Relaxed structures: P21/m HfSe3(10-1) on R-3m RbTmO2(10-14)

2 cells of HfSe3(10-1) on 3 of RbTmO2(10-14), with [010] along [20-2-1]; the film is strained by +1.6% and −0.8% in the plane and +0.0% along its normal. The learned potential PET-MAD placed the film on the substrate, for up to three pairs of terminations. DFT then relaxed up to 6 Å on each side of the interface, with the rest of the substrate held and the rest of the film rigid, and the same atoms of each slab alone.

The interface (20 Hf, 48 O, 24 Rb, 60 Se and 24 Tm atoms), relaxed in r2SCAN+rVV10:
176
Lattice="0 7.5617 0 -10.2098 0 0 0 0 57.6" pbc="T T F"
Rb -8.501 4.292 6.841
Rb -5.098 4.292 6.841
Rb -1.694 4.292 6.841
O -6.809 6.624 7.156
O -3.406 6.624 7.156
O -0.003 6.624 7.156
Tm -8.509 0.462 7.431
Tm -5.106 0.462 7.431
Tm -1.703 0.462 7.431
O -6.808 2.032 7.54
O -3.405 2.032 7.54
O -0.001 2.032 7.54
O -8.509 0.632 9.616
O -5.105 0.632 9.616
O -1.702 0.632 9.616
Tm -6.807 2.183 9.823
Tm -3.404 2.183 9.823
Tm -0.001 2.183 9.823
Rb -10.207 5.848 9.824
Rb -6.804 5.848 9.824
Rb -3.401 5.848 9.824
O -8.509 3.636 10.112
O -5.106 3.636 10.112
O -1.703 3.636 10.112
O -6.806 2.214 12.178
O -3.403 2.214 12.178
O 0 2.214 12.178
Tm -8.508 3.684 12.433
Tm -5.105 3.684 12.433
Tm -1.702 3.684 12.433
Rb -8.508 7.465 12.433
Rb -5.105 7.465 12.433
Rb -1.702 7.465 12.433
O -6.806 5.154 12.689
O -3.403 5.154 12.689
O 0 5.154 12.689
O -8.508 3.746 14.696
O -5.105 3.746 14.696
O -1.702 3.746 14.696
Rb -6.806 1.435 14.951
Rb -3.403 1.435 14.951
Rb 0 1.435 14.951
Tm -6.806 5.216 14.951
Tm -3.403 5.216 14.951
Tm 0 5.216 14.951
O -8.508 6.686 15.207
O -5.105 6.686 15.207
O -1.702 6.686 15.207
O -6.806 5.277 17.214
O -3.403 5.277 17.214
O 0 5.277 17.214
Rb -8.508 2.967 17.469
Rb -5.105 2.967 17.469
Rb -1.702 2.967 17.469
Tm -8.508 6.748 17.469
Tm -5.105 6.748 17.469
Tm -1.702 6.748 17.469
O -6.806 0.656 17.725
O -3.403 0.656 17.725
O 0 0.656 17.725
O -8.508 6.809 19.732
O -5.105 6.809 19.732
O -1.702 6.809 19.732
Tm -6.806 0.718 19.987
Tm -3.403 0.718 19.987
Tm 0 0.718 19.987
Rb -6.806 4.498 19.987
Rb -3.403 4.498 19.987
Rb 0 4.498 19.987
O -8.508 2.188 20.243
O -5.105 2.188 20.243
O -1.702 2.188 20.243
O -10.209 0.789 22.247
O -3.407 0.782 22.248
O -6.805 0.786 22.26
Rb -8.514 6.085 22.444
Tm -8.52 2.216 22.485
Tm -5.1 2.213 22.528
Tm -1.698 2.202 22.506
Rb -1.702 6.099 22.545
Rb -5.09 6.12 22.648
O -0.019 3.709 22.726
O -6.784 3.721 22.758
O -3.41 3.723 22.814
O -8.524 2.362 24.712
O -1.691 2.329 24.75
O -5.112 2.362 24.764
Tm -3.317 3.733 24.942
Tm -6.911 3.785 24.884
Tm -10.196 3.895 24.861
O -8.49 5.241 24.931
O -1.732 5.196 25.121
Rb -10.195 0.081 25.337
Rb -6.846 0.115 25.29
O -5.161 5.233 25.466
Rb -3.304 0.03 25.648
Se -5.243 4.927 27.376
Se -8.595 0.875 28.119
Se -8.684 4.662 28.096
Se -5.093 1.112 28.249
Se -1.359 2.701 28.38
Se -1.379 6.447 28.41
Hf -6.997 2.876 29.047
Hf -6.892 6.542 29.003
Hf -0.363 0.845 30.136
Hf -0.375 4.631 30.151
Se -5.634 4.661 30.322
Se -5.697 0.873 30.522
Se -2.307 2.764 30.54
Se -2.303 6.578 30.573
Se -8.829 2.744 31.013
Se -8.811 6.522 30.988
Se -0.558 0.854 33.022
Se -0.558 4.634 33.022
Se -7.066 0.827 33.332
Se -7.066 4.608 33.332
Se -3.572 2.704 33.363
Se -3.572 6.485 33.363
Hf -8.972 2.759 33.807
Hf -8.972 6.539 33.807
Hf -2.538 0.842 35.079
Hf -2.538 4.623 35.079
Se -7.941 0.891 35.522
Se -7.941 4.672 35.522
Se -4.447 2.777 35.558
Se -4.447 6.558 35.558
Se -0.743 2.748 35.862
Se -0.743 6.529 35.862
Se -2.708 0.854 37.942
Se -2.708 4.634 37.942
Se -9.216 0.827 38.252
Se -5.723 2.704 38.283
Se -9.216 4.608 38.252
Se -5.723 6.485 38.283
Hf -0.913 2.759 38.727
Hf -0.913 6.539 38.727
Hf -4.689 0.842 39.999
Hf -4.689 4.623 39.999
Se -10.092 0.891 40.442
Se -10.092 4.672 40.442
Se -6.597 2.777 40.478
Se -6.597 6.558 40.478
Se -2.893 2.748 40.783
Se -2.893 6.529 40.783
Se -4.858 0.854 42.862
Se -4.858 4.634 42.862
Se -1.156 0.827 43.172
Se -7.873 2.704 43.203
Se -1.156 4.608 43.172
Se -7.873 6.485 43.203
Hf -3.063 2.759 43.647
Hf -3.063 6.539 43.647
Hf -6.839 0.842 44.92
Hf -6.839 4.623 44.92
Se -2.032 0.891 45.362
Se -8.747 2.777 45.398
Se -2.032 4.672 45.362
Se -8.747 6.558 45.398
Se -5.044 2.748 45.703
Se -5.044 6.529 45.703
Se -7.01 0.852 47.728
Se -7.01 4.633 47.728
Se -3.328 0.843 48.211
Se -10.145 2.74 48.204
Se -3.328 4.624 48.211
Se -10.145 6.521 48.204
Hf -5.258 2.743 48.621
Hf -5.258 6.524 48.621
Hf -8.847 0.856 49.716
Hf -8.847 4.636 49.716
Se -4.301 0.856 50.351
Se -4.301 4.637 50.351
Se -0.512 2.751 50.496
Se -0.512 6.532 50.496
Se -7.226 2.748 50.67
Se -7.226 6.529 50.67

The strained slab of P21/m HfSe3(10-1) alone (20 Hf and 60 Se atoms), relaxed in r2SCAN+rVV10:
80
Lattice="0 7.5617 0 -10.2098 0 0 0 0 35.84" pbc="T T F"
Se -8.599 0.887 6.609
Se -8.599 4.668 6.609
Se -5.105 0.884 6.77
Se -5.106 4.665 6.769
Se -1.283 2.772 6.941
Se -1.283 6.553 6.941
Hf -6.979 2.777 7.57
Hf -6.979 6.558 7.57
Hf -0.339 0.887 8.672
Hf -0.339 4.667 8.672
Se -5.668 0.891 9.067
Se -2.278 2.783 9.075
Se -5.668 4.672 9.066
Se -2.278 6.563 9.075
Se -8.8 2.776 9.564
Se -8.8 6.557 9.564
Se -0.557 0.881 11.583
Se -0.557 4.662 11.583
Se -7.064 0.855 11.893
Se -3.571 2.732 11.924
Se -7.064 4.636 11.893
Se -3.571 6.513 11.924
Hf -8.971 2.786 12.367
Hf -8.971 6.567 12.367
Hf -2.537 0.87 13.64
Hf -2.537 4.651 13.64
Se -7.94 0.919 14.083
Se -4.446 2.805 14.119
Se -7.94 4.7 14.083
Se -4.446 6.585 14.119
Se -0.742 2.776 14.424
Se -0.742 6.557 14.424
Se -2.707 0.881 16.503
Se -2.707 4.662 16.503
Se -9.215 0.855 16.813
Se -5.722 2.732 16.844
Se -9.215 4.636 16.813
Se -5.722 6.513 16.844
Hf -0.912 2.786 17.288
Hf -0.912 6.567 17.288
Hf -4.687 0.87 18.561
Hf -4.687 4.651 18.561
Se -10.091 0.919 19.003
Se -6.596 2.805 19.039
Se -10.091 4.7 19.003
Se -6.596 6.585 19.039
Se -2.892 2.776 19.344
Se -2.892 6.557 19.344
Se -4.857 0.881 21.423
Se -4.857 4.662 21.423
Se -1.155 0.855 21.733
Se -1.155 4.636 21.733
Se -7.872 2.732 21.765
Se -7.872 6.513 21.765
Hf -3.062 2.786 22.208
Hf -3.062 6.567 22.208
Hf -6.838 0.87 23.481
Hf -6.838 4.651 23.481
Se -2.031 0.919 23.923
Se -2.031 4.7 23.923
Se -8.746 2.805 23.959
Se -8.746 6.585 23.959
Se -5.042 2.776 24.264
Se -5.042 6.557 24.264
Se -7.009 0.88 26.288
Se -7.009 4.661 26.288
Se -3.327 0.871 26.772
Se -10.144 2.768 26.765
Se -3.327 4.652 26.772
Se -10.144 6.549 26.765
Hf -5.257 2.771 27.182
Hf -5.257 6.551 27.182
Hf -8.845 0.883 28.277
Hf -8.845 4.664 28.277
Se -4.3 0.884 28.912
Se -4.3 4.665 28.912
Se -0.511 2.779 29.057
Se -0.511 6.56 29.057
Se -7.225 2.776 29.231
Se -7.225 6.557 29.231
